Relaxed structures: Ccce AuSn4(110) on I-42m Zr3GeO8(101)

2 cells of AuSn4(110) on 3 of Zr3GeO8(101), with [001] along [11-1]; the film is strained by +2.6% and −3.4% in the plane and +0.6% along its normal. The learned potential PET-MAD placed the film on the substrate, for up to three pairs of terminations. DFT then relaxed up to 6 Å on each side of the interface, with the rest of the substrate held and the rest of the film rigid, and the same atoms of each slab alone.

The strained slab of Ccce AuSn4(110) alone (10 Au and 40 Sn atoms), relaxed in r2SCAN+rVV10:
50
Lattice="-2.5044 5.7962 0 -12.5221 -5.7962 0 0 0 26.88" pbc="T T F"
Sn -9.227 -2.532 6.809
Sn -2.967 0.366 6.808
Sn -10.339 0.128 7.595
Sn -4.078 3.027 7.594
Sn -13.789 -1.708 7.867
Sn -7.528 1.19 7.867
Au -12.935 0.949 7.964
Au -6.674 3.847 7.965
Sn -6.849 -1.811 8.498
Sn -0.588 1.086 8.498
Sn -10.39 -2.485 9.593
Sn -4.129 0.414 9.594
Sn -11.911 0.075 10.47
Sn -5.65 2.974 10.47
Au -13.088 -2.604 10.561
Au -6.827 0.294 10.561
Sn -9.325 1.626 10.561
Sn -3.064 4.525 10.561
Sn -8.531 -1.619 11.723
Sn -2.27 1.28 11.723
Sn -11.373 -4.151 12.293
Sn -5.112 -1.253 12.293
Sn -13.088 -1.48 13.243
Sn -6.827 1.418 13.243
Au -9.434 2.573 13.438
Au -3.173 5.472 13.438
Sn -10.364 -0.168 13.637
Sn -4.103 2.73 13.637
Sn -9.582 -3.316 14.586
Sn -3.321 -0.418 14.586
Sn -13.306 -3.852 15.134
Sn -7.045 -0.954 15.134
Au -9.6 -0.981 16.315
Sn -8.826 1.786 16.332
Au -3.339 1.917 16.315
Sn -2.565 4.684 16.332
Sn -12.288 -0.002 16.37
Sn -6.027 2.896 16.37
Sn -11.532 -2.899 17.285
Sn -5.271 -0.001 17.285
Sn -8.07 -2.384 18.322
Sn -1.809 0.514 18.322
Au -9.781 -4.481 18.868
Au -3.52 -1.583 18.868
Sn -9.778 0.172 19.013
Sn -3.517 3.07 19.013
Sn -13.417 -1.193 19.217
Sn -7.156 1.705 19.217
Sn -12.256 -3.879 20.055
Sn -5.995 -0.981 20.055

The interface (10 Au, 12 Ge, 96 O, 40 Sn and 36 Zr atoms), relaxed in r2SCAN+rVV10:
194
Lattice="-2.5044 5.7962 0 -12.5221 -5.7962 0 0 0 46.08" pbc="T T F"
O -11.058 -4.272 6.682
O -8.553 1.524 6.682
O -3.545 1.524 6.682
O -11.574 -0.954 7.015
O -6.565 -0.954 7.015
O -4.061 4.842 7.015
Zr -12.232 -2.787 7.346
Zr -7.223 -2.787 7.346
Zr -4.718 3.009 7.346
O -13.842 -1.387 8.018
O -8.833 -1.387 8.018
O -3.824 -1.387 8.018
Zr -12.566 0.457 8.048
Zr -7.557 0.457 8.048
Zr -2.548 0.457 8.048
O -10.952 1.756 8.512
O -5.943 1.756 8.512
O -0.935 1.756 8.512
O -11.088 -2.951 8.973
O -8.583 2.845 8.973
O -3.574 2.845 8.973
Ge -9.916 -1.658 9.372
Ge -4.907 -1.658 9.372
Ge -2.403 4.138 9.372
O -11.044 -0.433 9.929
O -6.035 -0.433 9.929
O -1.027 -0.433 9.929
O -13.5 0.383 9.939
O -8.491 0.383 9.939
O -3.483 0.383 9.939
Zr -12.533 -4.151 10.451
Zr -10.029 1.646 10.451
Zr -5.02 1.646 10.451
O -13.91 -2.191 10.703
O -8.901 -2.191 10.703
O -6.397 3.605 10.703
O -11.559 -2.633 11.479
O -6.55 -2.633 11.479
O -4.046 3.163 11.479
Zr -12.507 -0.692 11.606
Zr -7.498 -0.692 11.606
Zr -2.49 -0.692 11.606
O -11.539 1.228 11.758
O -6.53 1.228 11.758
O -1.521 1.228 11.758
O -11.453 -5.027 12.483
O -8.949 0.769 12.483
O -3.94 0.769 12.483
Zr -10.018 -3.054 12.723
Zr -7.513 2.743 12.723
Zr -2.504 2.743 12.723
O -13.508 -1.77 13.2
O -8.499 -1.77 13.2
O -5.994 4.027 13.2
O -11.087 -0.921 13.293
O -6.078 -0.921 13.293
O -3.573 4.875 13.293
Ge -12.522 -5.411 13.852
Ge -10.018 0.386 13.852
Ge -5.009 0.386 13.852
O -11.087 1.692 14.411
O -6.078 1.692 14.411
O -1.069 1.692 14.411
O -11.003 -3.256 14.504
O -8.499 2.541 14.504
O -3.49 2.541 14.504
Zr -12.522 -1.971 14.981
Zr -7.513 -1.971 14.981
Zr -5.009 3.825 14.981
O -13.957 0.002 15.221
O -8.949 0.002 15.221
O -3.94 0.002 15.221
O -11.537 -0.457 15.94
O -6.528 -0.457 15.94
O -1.519 -0.457 15.94
Zr -10.018 -4.329 16.111
Zr -7.513 1.468 16.111
Zr -2.504 1.468 16.111
O -9.032 -2.404 16.281
O -6.528 3.392 16.281
O -1.519 3.392 16.281
O -11.453 -2.863 17
O -6.444 -2.863 17
O -3.94 2.933 17
Zr -10.018 -0.889 17.24
Zr -5.009 -0.889 17.24
Zr -2.504 4.907 17.24
O -13.508 0.395 17.718
O -8.499 0.395 17.718
O -3.49 0.395 17.718
O -11.087 1.243 17.81
O -6.078 1.243 17.81
O -1.069 1.243 17.81
Ge -12.522 -3.246 18.369
Ge -7.513 -3.246 18.369
Ge -5.009 2.55 18.369
O -8.588 -1.959 18.934
O -13.595 -1.947 18.925
O -6.077 3.848 18.933
O -11.01 -1.076 19.042
O -6.002 -1.063 19.035
O -3.499 4.732 19.027
Zr -12.524 0.217 19.497
Zr -7.517 0.244 19.511
Zr -2.52 0.236 19.508
O -11.426 -3.655 19.697
O -8.874 2.146 19.651
O -3.874 2.151 19.663
O -9.007 -4.092 20.521
O -6.491 1.735 20.546
O -1.508 1.745 20.527
Zr -10.026 -2.174 20.635
Zr -5.036 -2.16 20.619
Zr -2.539 3.647 20.606
O -14.024 -0.271 20.806
O -9.017 -0.277 20.797
O -4.014 -0.258 20.812
O -1.453 -0.673 21.516
O -11.445 -0.742 21.595
O -6.436 -0.695 21.562
Zr -12.533 -4.613 21.788
Zr -10.038 1.151 21.845
Zr -5.023 1.169 21.871
O -8.627 2.56 22.106
O -3.636 2.624 22.14
O -11.085 -3.275 22.157
O -13.783 -2.276 22.538
O -8.808 -2.248 22.523
O -6.312 3.575 22.556
Ge -7.504 -1.1 22.926
Ge -2.515 -1.048 22.902
Ge -12.471 -1.127 22.996
O -8.377 0.36 23.414
O -3.365 0.421 23.405
O -13.424 0.289 23.471
O -10.926 1.184 23.618
O -0.865 1.219 23.648
O -5.869 1.24 23.69
Zr -7.58 2.239 23.843
Zr -2.555 2.344 23.84
Zr -10.045 -3.579 23.884
O -3.898 4.187 24.147
O -6.487 -1.806 24.181
O -11.482 -1.832 24.283
Sn -0.374 -0.103 25.398
Sn -7.576 -2.322 26.106
Sn -5.852 0.238 26.211
Sn -12.017 -1.675 26.408
Au -2.089 3.268 26.583
Au -7.707 2.126 26.703
Sn -2.967 0.607 26.865
Sn -10.395 -4.171 26.991
Sn -4.948 3.365 27.244
Sn -10.039 0.374 27.567
Sn -14.638 -0.217 28.63
Sn -6.286 -2.232 28.892
Sn -7.314 0.511 29.181
Au -8.723 -3.482 29.298
Sn -13.578 -3.03 29.311
Au -2.278 0.147 29.555
Sn -4.657 1.648 29.648
Sn -10.841 -1.704 29.699
Sn -3.972 -1.777 30.743
Sn -12.926 0.764 30.823
Sn -9.338 1.35 31.304
Sn -3.077 4.248 31.304
Sn -8.549 -1.776 32.254
Sn -2.287 1.122 32.254
Au -11.156 -0.62 32.449
Au -4.895 2.278 32.449
Sn -12.086 -3.362 32.647
Sn -5.825 -0.464 32.647
Sn -13.808 -0.714 33.597
Sn -7.547 2.184 33.597
Sn -11.193 1.647 34.214
Sn -4.932 4.545 34.214
Sn -10.439 -1.413 35.163
Sn -4.178 1.485 35.163
Au -11.311 -4.174 35.269
Au -5.05 -1.276 35.269
Sn -7.676 -0.263 35.487
Sn -1.415 2.635 35.487
Sn -6.962 -3.152 36.533
Sn -0.701 -0.253 36.533
Sn -12.069 0.382 37.192
Sn -5.808 3.28 37.192
Au -13.788 -1.749 37.877
Au -7.527 1.149 37.877
Sn -11.292 -2.984 38.014
Sn -5.031 -0.086 38.014
Sn -8.589 -1.378 38.404
Sn -2.328 1.52 38.404
Sn -12.241 -5.511 39.478
Sn -5.98 -2.613 39.478

The strained slab of Ccce AuSn4(110) alone (10 Au and 40 Sn atoms), relaxed in r2SCAN+rVV10:
50
Lattice="-2.5044 5.7962 0 -12.5221 -5.7962 0 0 0 28" pbc="T T F"
Sn -9.208 2.654 6.983
Sn -13.4 -0.067 7.404
Sn -5.912 -0.402 8.017
Sn -12.009 -3.202 8.165
Sn -9.165 -2.179 8.444
Au -8.448 0.529 8.548
Sn -3.134 0.795 8.534
Au -2.112 3.419 8.589
Sn -4.815 3.66 9.14
Sn -11.098 0.527 9.248
Sn -8.22 2.979 9.947
Sn -14.605 -0.004 10.155
Sn -7.355 -0.381 10.962
Sn -13.594 -3.24 11.056
Au -8.451 -3.06 11.142
Au -2.226 -0.109 11.183
Sn -4.796 1.157 11.21
Sn -10.985 -1.793 11.263
Sn -12.696 0.827 12.325
Sn -6.441 3.715 12.267
Sn -9.274 1.206 12.877
Sn -3.013 4.104 12.877
Sn -8.485 -1.92 13.827
Sn -2.224 0.978 13.827
Au -11.093 -0.764 14.022
Au -4.832 2.134 14.022
Sn -12.022 -3.506 14.221
Sn -5.761 -0.608 14.221
Sn -13.745 -0.858 15.17
Sn -7.484 2.04 15.17
Sn -11.13 1.503 15.787
Sn -4.869 4.401 15.787
Sn -10.376 -1.557 16.736
Sn -4.115 1.341 16.736
Au -11.248 -4.319 16.842
Au -4.987 -1.421 16.842
Sn -7.612 -0.408 17.06
Sn -1.351 2.491 17.06
Sn -9.403 2.5 18.106
Sn -3.142 5.398 18.106
Sn -12.006 0.238 18.766
Sn -5.745 3.136 18.766
Au -13.724 -1.894 19.45
Au -7.463 1.004 19.45
Sn -11.229 -3.128 19.587
Sn -4.968 -0.23 19.587
Sn -8.526 -1.522 19.977
Sn -2.265 1.376 19.977
Sn -14.682 0.141 21.051
Sn -8.421 3.039 21.051

The interface (10 Au, 12 Ge, 96 O, 40 Sn and 36 Zr atoms), relaxed in r2SCAN+rVV10:
194
Lattice="-2.5044 5.7962 0 -12.5221 -5.7962 0 0 0 46.08" pbc="T T F"
O -11.058 -4.272 6.719
O -8.553 1.524 6.719
O -3.545 1.524 6.719
O -11.574 -0.954 7.052
O -6.565 -0.954 7.052
O -4.061 4.842 7.052
Zr -12.232 -2.787 7.383
Zr -7.223 -2.787 7.383
Zr -4.718 3.009 7.383
O -13.842 -1.387 8.056
O -8.833 -1.387 8.056
O -3.824 -1.387 8.056
Zr -12.566 0.457 8.086
Zr -7.557 0.457 8.086
Zr -2.548 0.457 8.086
O -10.952 1.756 8.549
O -5.943 1.756 8.549
O -0.935 1.756 8.549
O -11.088 -2.951 9.01
O -8.583 2.845 9.01
O -3.574 2.845 9.01
Ge -9.916 -1.658 9.41
Ge -4.907 -1.658 9.41
Ge -2.403 4.138 9.41
O -11.044 -0.433 9.966
O -6.035 -0.433 9.966
O -1.027 -0.433 9.966
O -13.5 0.383 9.976
O -8.491 0.383 9.976
O -3.483 0.383 9.976
Zr -12.533 -4.151 10.488
Zr -10.029 1.646 10.488
Zr -5.02 1.646 10.488
O -13.91 -2.191 10.74
O -8.901 -2.191 10.74
O -6.397 3.605 10.74
O -11.559 -2.633 11.517
O -6.55 -2.633 11.517
O -4.046 3.163 11.517
Zr -12.507 -0.692 11.644
Zr -7.498 -0.692 11.644
Zr -2.49 -0.692 11.644
O -11.539 1.228 11.795
O -6.53 1.228 11.795
O -1.521 1.228 11.795
O -11.453 -5.027 12.521
O -8.949 0.769 12.521
O -3.94 0.769 12.521
Zr -10.018 -3.054 12.76
Zr -7.513 2.743 12.76
Zr -2.504 2.743 12.76
O -13.508 -1.77 13.238
O -8.499 -1.77 13.238
O -5.994 4.027 13.238
O -11.087 -0.921 13.33
O -6.078 -0.921 13.33
O -3.573 4.875 13.33
Ge -12.522 -5.411 13.889
Ge -10.018 0.386 13.889
Ge -5.009 0.386 13.889
O -11.087 1.692 14.449
O -6.078 1.692 14.449
O -1.069 1.692 14.449
O -11.003 -3.256 14.541
O -8.499 2.541 14.541
O -3.49 2.541 14.541
Zr -12.522 -1.971 15.019
Zr -7.513 -1.971 15.019
Zr -5.009 3.825 15.019
O -13.957 0.002 15.258
O -8.949 0.002 15.258
O -3.94 0.002 15.258
O -11.537 -0.457 15.977
O -6.528 -0.457 15.977
O -1.519 -0.457 15.977
Zr -10.018 -4.329 16.148
Zr -7.513 1.468 16.148
Zr -2.504 1.468 16.148
O -9.032 -2.404 16.319
O -6.528 3.392 16.319
O -1.519 3.392 16.319
O -11.453 -2.863 17.038
O -6.444 -2.863 17.038
O -3.94 2.933 17.038
Zr -10.018 -0.889 17.277
Zr -5.009 -0.889 17.277
Zr -2.504 4.907 17.277
O -13.508 0.395 17.755
O -8.499 0.395 17.755
O -3.49 0.395 17.755
O -11.087 1.243 17.847
O -6.078 1.243 17.847
O -1.069 1.243 17.847
Ge -12.522 -3.246 18.407
Ge -7.513 -3.246 18.407
Ge -5.009 2.55 18.407
O -13.596 -1.951 18.973
O -8.591 -1.955 18.969
O -6.079 3.844 18.965
O -11.014 -1.058 19.082
O -6.006 -1.057 19.077
O -3.497 4.747 19.083
Zr -12.531 0.245 19.548
Zr -7.53 0.245 19.549
Zr -2.522 0.25 19.542
O -11.387 -3.646 19.697
O -8.861 2.153 19.679
O -3.843 2.152 19.671
O -8.992 -4.067 20.576
O -6.485 1.733 20.578
O -1.494 1.744 20.601
Zr -10.037 -2.156 20.654
Zr -5.03 -2.163 20.653
Zr -2.539 3.653 20.651
O -9.032 -0.264 20.839
O -4.013 -0.275 20.816
O -14.028 -0.249 20.856
O -11.472 -0.714 21.648
O -6.451 -0.712 21.623
O -3.921 5.121 21.641
Zr -12.566 -4.648 21.898
Zr -10.059 1.138 21.927
Zr -5.037 1.117 21.897
O -3.688 2.609 22.127
O -11.113 -3.263 22.154
O -8.629 2.55 22.152
O -13.857 -2.224 22.603
O -8.833 -2.216 22.578
O -6.343 3.615 22.601
Ge -12.533 -1.083 23.039
Ge -7.512 -1.089 23.005
Ge -2.473 -1.101 23.028
O -3.329 0.418 23.401
O -13.441 0.361 23.532
O -8.391 0.367 23.473
O -10.936 1.256 23.708
O -5.888 1.251 23.687
O -0.847 1.317 23.786
Zr -7.561 2.257 23.849
Zr -10.083 -3.507 23.857
Zr -2.673 2.369 23.859
O -11.512 -1.795 24.271
O -6.493 -1.81 24.252
O -3.943 4.038 24.281
Sn -12.772 -5.009 25.792
Sn -3.812 -0.704 26.32
Sn -11.431 -2.326 26.448
Sn -6.594 -1.719 26.414
Au -2.682 1.727 26.68
Au -9.13 -0.981 26.783
Sn -7.761 1.45 26.96
Sn -14.157 -1.615 27.122
Sn -5.082 2.665 27.514
Sn -10.808 0.889 27.937
Sn -2.394 0.226 29.077
Sn -8.875 -2.249 29.282
Sn -5.233 -0.666 29.439
Au -8.719 2.433 29.39
Sn -11.561 -3.581 29.475
Au -2.285 5.239 29.531
Sn -12.161 -0.417 30.354
Sn -5.993 2.445 30.351
Sn -2.465 2.801 30.876
Sn -8.69 0.189 31.056
Sn -7.02 -2.575 31.959
Sn -0.759 0.323 31.959
Au -12.349 -2.732 32.16
Au -6.088 0.166 32.16
Sn -9.746 -3.884 32.36
Sn -3.485 -0.986 32.36
Sn -10.534 -0.762 33.304
Sn -4.272 2.136 33.304
Sn -13.976 -1.14 33.892
Sn -7.715 1.758 33.892
Sn -12.259 -3.832 34.945
Sn -5.998 -0.934 34.945
Au -12.207 0.786 35.074
Au -5.946 3.685 35.074
Sn -8.668 -2.309 35.207
Sn -2.407 0.589 35.207
Sn -9.535 0.926 36.082
Sn -3.274 3.824 36.082
Sn -12.343 -1.464 36.882
Sn -6.082 1.434 36.882
Au -9.629 -1.488 37.706
Au -3.368 1.41 37.706
Sn -10.386 -4.183 37.803
Sn -4.125 -1.285 37.803
Sn -6.983 -2.241 38.003
Sn -0.722 0.657 38.003
Sn -8.441 0.884 38.961
Sn -2.18 3.782 38.961
Sn -11.339 -0.281 39.584
Sn -5.078 2.617 39.584

The strained slab of Ccce AuSn4(110) alone (10 Au and 40 Sn atoms), relaxed in r2SCAN+rVV10:
50
Lattice="-2.5044 5.7962 0 -12.5221 -5.7962 0 0 0 26.88" pbc="T T F"
Sn -10.197 -2.413 6.853
Sn -3.937 0.485 6.853
Sn -12.629 -4.197 7.14
Sn -6.368 -1.299 7.141
Au -8.821 -0.106 7.478
Au -2.56 2.792 7.477
Sn -13.416 -0.859 7.737
Sn -7.154 2.039 7.738
Sn -10.953 1.37 8.256
Sn -4.691 4.268 8.256
Sn -11.821 -2.728 9.834
Au -6.377 -2.638 9.79
Sn -9.041 -1.711 9.78
Sn -5.559 0.169 9.835
Au -0.116 0.261 9.789
Sn -2.779 1.189 9.78
Sn -12.458 0.314 10.753
Sn -6.197 3.212 10.752
Sn -8.922 0.871 11.476
Sn -2.661 3.77 11.476
Sn -7.226 -1.899 12.426
Sn -0.965 1 12.426
Au -12.555 -2.056 12.628
Au -6.294 0.842 12.628
Sn -9.952 -3.208 12.828
Sn -3.691 -0.31 12.828
Sn -10.739 -0.086 13.772
Sn -4.478 2.812 13.772
Sn -14.182 -0.464 14.36
Sn -7.921 2.434 14.36
Sn -12.465 -3.156 15.412
Sn -6.204 -0.258 15.412
Au -9.908 -4.334 15.542
Au -3.647 -1.436 15.542
Sn -8.874 -1.633 15.675
Sn -2.613 1.265 15.675
Sn -9.74 1.602 16.55
Sn -3.479 4.5 16.55
Sn -12.548 -0.788 17.349
Sn -6.287 2.11 17.349
Au -9.834 -0.812 18.174
Au -3.573 2.086 18.174
Sn -10.591 -3.507 18.271
Sn -4.33 -0.609 18.271
Sn -7.188 -1.565 18.471
Sn -0.927 1.333 18.471
Sn -8.646 1.56 19.428
Sn -2.386 4.458 19.428
Sn -11.545 0.395 20.051
Sn -5.284 3.293 20.051
